Relaxed surfaces of CeNiGa2 (Cmcm)

Miller indices refer to the conventional cell with roughly a = 4.2 Å, b = 17.4 Å, c = 4.2 Å. A slab's termination, or an adsorbate's site, needn't be the most stable one. Unless it was free, the lattice is the bulk crystal's, which may come from another functional.

A (131) slab with N added as an adsorbate (12 Ce, 24 Ga, 1 N and 12 Ni atoms, net moment 2.9 μB), relaxed in RPBE with the first 26 atoms held:
49
Lattice="10.8821 0 0 -4.7192 10.8255 0 0 0 22.2939" pbc="T T F"
Ni 7.025 0.723 7.039
Ga -0.889 4.041 7.038
Ni 4.665 6.136 7.039
Ga -3.248 9.454 7.038
Ga 4.658 1.307 7.205
Ce 6.803 3.834 7.185
Ga 3.535 3.982 7.225
Ga 2.298 6.719 7.205
Ce 4.443 9.247 7.185
Ga 1.176 9.394 7.225
Ga 9.183 1.655 7.439
Ga 6.823 7.068 7.439
Ce 1.538 1.628 7.567
Ce -0.822 7.04 7.567
Ni 1.257 4.601 7.996
Ni -1.102 10.014 7.996
Ni 4.827 2.913 9.208
Ni 2.468 8.325 9.208
Ga 10.303 0.437 9.419
Ga 7.943 5.85 9.419
Ce 6.863 0.625 9.573
Ce 4.503 6.038 9.573
Ga 3.663 0.774 9.893
Ga 2.498 3.495 9.902
Ga 1.303 6.187 9.893
Ga 0.138 8.908 9.902
Ce -3.076 9.046 10.183
Ce -0.661 3.687 10.252
Ga 6.87 3.725 10.263
Ga 4.393 9.207 10.373
Ni 1.357 1.279 10.528
Ni -1.084 6.872 10.538
Ni 0.24 10.539 11.786
N 5.676 4.842 11.896
Ni 2.104 4.967 11.92
Ce 4.682 2.825 12.17
Ce 2.136 8.175 12.207
Ga 8.087 2.588 12.334
Ga 2.679 0.256 12.544
Ce 10.282 0.393 12.613
Ga 1.529 2.731 12.597
Ce 7.541 5.822 12.571
Ga -0.022 5.943 12.61
Ga 5.256 8.177 12.605
Ga -0.963 8.476 12.599
Ni -3.354 8.941 12.707
Ga 7.058 0.324 12.799
Ni -0.679 3.657 12.76
Ga 4.118 5.86 12.796

A (131) slab (12 Ce, 24 Ga and 12 Ni atoms), relaxed in RPBE with the first 26 atoms held:
48
Lattice="10.8821 0 0 -4.7192 10.8255 0 0 0 22.2939" pbc="T T F"
Ni 7.025 0.723 7.039
Ga -0.889 4.041 7.038
Ni 4.665 6.136 7.039
Ga -3.248 9.454 7.038
Ga 4.658 1.307 7.205
Ce 6.803 3.834 7.185
Ga 3.535 3.982 7.225
Ga 2.298 6.719 7.205
Ce 4.443 9.247 7.185
Ga 1.176 9.394 7.225
Ga 9.183 1.655 7.439
Ga 6.823 7.068 7.439
Ce 1.538 1.628 7.567
Ce -0.822 7.04 7.567
Ni 1.257 4.601 7.996
Ni -1.102 10.014 7.996
Ni 4.827 2.913 9.208
Ni 2.468 8.325 9.208
Ga 10.303 0.437 9.419
Ga 7.943 5.85 9.419
Ce 6.863 0.625 9.573
Ce 4.503 6.038 9.573
Ga 3.663 0.774 9.893
Ga 2.498 3.495 9.902
Ga 1.303 6.187 9.893
Ga 0.138 8.908 9.902
Ce -0.698 3.642 10.225
Ce -3.06 9.055 10.212
Ga 6.747 3.829 10.373
Ga 4.38 9.247 10.372
Ni 1.336 1.348 10.585
Ni -1.031 6.778 10.586
Ni 2.532 5.084 11.797
Ni 0.199 10.502 11.796
Ce 4.632 2.638 12.228
Ce 2.257 8.066 12.223
Ga 7.861 2.637 12.387
Ga 5.492 8.025 12.353
Ga 2.64 0.277 12.572
Ce 10.253 0.43 12.608
Ga 1.509 2.966 12.587
Ga 0.255 5.715 12.565
Ce 7.867 5.858 12.605
Ga -0.866 8.396 12.59
Ni -3.237 8.963 12.744
Ga 7.065 0.242 12.751
Ni -0.853 3.554 12.754
Ga 4.671 5.645 12.761
